Orthorhombic Nb4TeS from first principles

This crystal was built from Nb2Te (P4/nmm; itself a constructed crystal) by replacing 50% of the Te by S in an ordered pattern.

The geometry is from r2SCAN+D3(BJ) (our DFT code, 500 eV cutoff) under symmetry constraints. Values from the hybrid HSE06+D3(BJ) (our DFT code) and rVV10 (our DFT code) follow a separate relaxation.

Computing times, on virtual CPUs of a shared AMD EPYC server
Method | k-points | One run
r2SCAN+D3(BJ) (our DFT code) | 7×7×7 | 2.3 min on 1 CPU
rVV10 (our DFT code) | 7×7×7 | 95 s on 1 CPU
OFR2 (VASP) | 7×7×7 | not given
r2SCAN+rVV10+SOC (our DFT code) | 7×7×7 | 2.2 min on 6 CPUs
HSE12s (our DFT code) | 7×7×7 | 93 s on 16 CPUs
HSE06+D3(BJ) (our DFT code) | 7×7×7 | 96 s on 16 CPUs
One run is the wall time to compute the 12-atom cell from scratch, at fixed geometry with those k-points, plus any analysis of its bands, orbitals and charges, which differs between methods.

The formation energy's elemental references include the S8 molecule. HSE06+D3(BJ) (our DFT code): In tests on layered crystals, this functional made a layer's own lattice about 1% too small, and put the layers about 3% too close. HSE06+D3(BJ) tends to make a metal's bands too wide and its moments too large, so a GGA is often nearer to measurement. The density of states is a broadened average over interpolated bands, and can be 20% or more from the value at the Fermi level itself.

The crystal is orthorhombic (Imma). Its primitive cell in fractional coordinates:
a, b, c = 4.748, 4.785, 11.204 Å; α, β, γ = 102.33°, 102.23°, 90°
Nb 0.7835 0.7835 0.067
Nb 0.2873 0.2873 0.0746
Nb 0.7127 0.2127 0.9254
Nb 0.2165 0.7165 0.933
Nb 0.1367 0.1367 0.7734
Nb 0.6366 0.6366 0.7731
Nb 0.3634 0.8634 0.2269
Nb 0.8633 0.3633 0.2266
S 0.904 0.904 0.308
S 0.096 0.596 0.692
Te 0.4368 0.4368 0.3735
Te 0.5632 0.0632 0.6265

Property | r2SCAN+D3(BJ) | HSE06+D3(BJ) | rVV10
Formation energy (eV/atom) | −0.584 | −0.610 | −0.477
Volume per atom (Å³) | 20.23 | 18.49 | 21.22
Density of states within 0.4 eV of E_F (states/eV per atom) | 0.58 | 0.46 | 0.66

It has no band gap in r2SCAN+D3(BJ), and the states at the Fermi level are mainly Nb d. It has none in HSE12s or HSE06+D3(BJ) either.

At 0 K, r2SCAN+D3(BJ) finds no imaginary vibration at the zone centre, though rVV10 finds almost no stiffness against one strain. Its r2SCAN+D3(BJ) energy of mixing from Nb2Te and Nb2S in the P4/nmm structure is +4 meV/atom.